Relaxed structures from a DFT study of gaseous SbI; name: antimony monoiodide

They can include metastable forms and fragments. An ion may have rearranged or come apart. Learned potentials proposed many of the starting structures.

The neutral form of SbI (1 I and 1 Sb atoms, triplet), relaxed in ωB97X-D3(BJ):
2
pbc="F F F"
Sb -0.95 0.258 0.878
I 0.95 -0.258 -0.878

The cation of SbI (1 I and 1 Sb atoms, charge +1, doublet), relaxed in ωB97X-D3(BJ):
2
pbc="F F F"
Sb -0.903 0.232 0.853
I 0.903 -0.232 -0.853

The anion of SbI (1 I and 1 Sb atoms, charge -1, doublet), relaxed in ωB97X-D3(BJ):
2
pbc="F F F"
Sb -0.988 0.254 0.933
I 0.988 -0.254 -0.933
